Relaxed surfaces of Tl3VSe4 (I-43m)

Miller indices refer to the conventional cell with roughly a = 7.8 Å. A slab's termination, or an adsorbate's site, needn't be the most stable one. Unless it was free, the lattice is the bulk crystal's, which may come from another functional.

A (110) slab (12 Se, 9 Tl and 3 V atoms), relaxed in r2SCAN+rVV10:
24
Lattice="6.6928 0 0 -2.2309 6.31 0 0 0 30.9539" pbc="T T F"
Tl 4.114 1.133 7.716
Se 1.338 2.108 8.156
Se 4.466 3.117 9.902
V 2.182 3.21 9.95
Se 1.522 5.388 10.068
Tl -2 6.271 10.085
Se 1.49 2.145 11.857
Tl 4.508 1.639 12.686
Tl 0.084 4.781 12.8
Se 3.75 5.287 13.615
V 0.033 0.063 15.477
Se 2.317 0.072 15.477
Se -0.728 2.21 15.477
Tl 2.294 3.204 15.477
Se 3.75 5.287 17.339
Tl 0.084 4.781 18.154
Tl 4.508 1.639 18.268
Se 1.49 2.145 19.097
Se 1.522 5.388 20.886
Tl -2 6.271 20.869
V 2.182 3.21 21.004
Se 4.466 3.117 21.052
Se 1.338 2.108 22.798
Tl 4.114 1.133 23.238

A (100) slab (12 Se, 9 Tl and 3 V atoms), relaxed in r2SCAN+rVV10:
24
Lattice="7.7282 0 0 0 7.7282 0 0 0 24.9213" pbc="T T F"
Se 6.403 1.325 7.33
Se 1.325 6.403 7.33
V 0 0 8.584
Tl 3.864 0 8.595
Tl 0 3.864 8.595
Tl 3.864 3.864 8.798
Se 1.349 1.349 9.892
Se 6.379 6.379 9.892
Se 5.189 2.539 11.164
Se 2.539 5.189 11.164
Tl 0 0 12.461
Tl 3.864 0 12.461
Tl 0 3.864 12.461
V 3.864 3.864 12.461
Se 2.539 2.539 13.757
Se 5.189 5.189 13.757
Se 6.379 1.349 15.029
Se 1.349 6.379 15.029
Tl 3.864 3.864 16.123
V 0 0 16.337
Tl 3.864 0 16.326
Tl 0 3.864 16.326
Se 1.325 1.325 17.591
Se 6.403 6.403 17.591

A (110) slab (16 Se, 12 Tl and 4 V atoms), relaxed in r2SCAN+rVV10 with the first 12 atoms held:
32
Lattice="6.6928 0 0 -2.2309 6.31 0 0 0 36.4186" pbc="T T F"
V 0 0 15.477
Se 2.28 0 15.477
Se -0.76 2.15 15.477
Tl 2.231 3.155 15.477
Se 3.702 5.235 17.339
Tl 4.462 1.578 18.209
Tl 0 4.733 18.209
Se 1.471 2.08 19.08
Tl 0 0 20.942
V 2.231 3.155 20.942
Se 4.511 3.155 20.942
Se 1.471 5.305 20.942
Tl 4.098 1.106 7.714
Se 1.322 2.075 8.151
Se 4.445 3.085 9.904
V 2.161 3.177 9.948
Se 1.5 5.355 10.059
Tl -2.024 6.242 10.079
Se 1.464 2.113 11.854
Tl 4.482 1.595 12.684
Tl 0.047 4.749 12.781
Se 3.713 5.23 13.614
Se 1.482 2.075 22.804
Tl 4.509 1.594 23.637
Tl 0.02 4.75 23.735
Se 3.695 5.268 24.565
Tl 2.438 3.087 26.339
Se -0.731 2.2 26.36
V 6.623 0.022 26.471
Se -0.017 6.241 26.515
Se 3.553 5.23 28.268
Tl -0.364 4.261 28.705
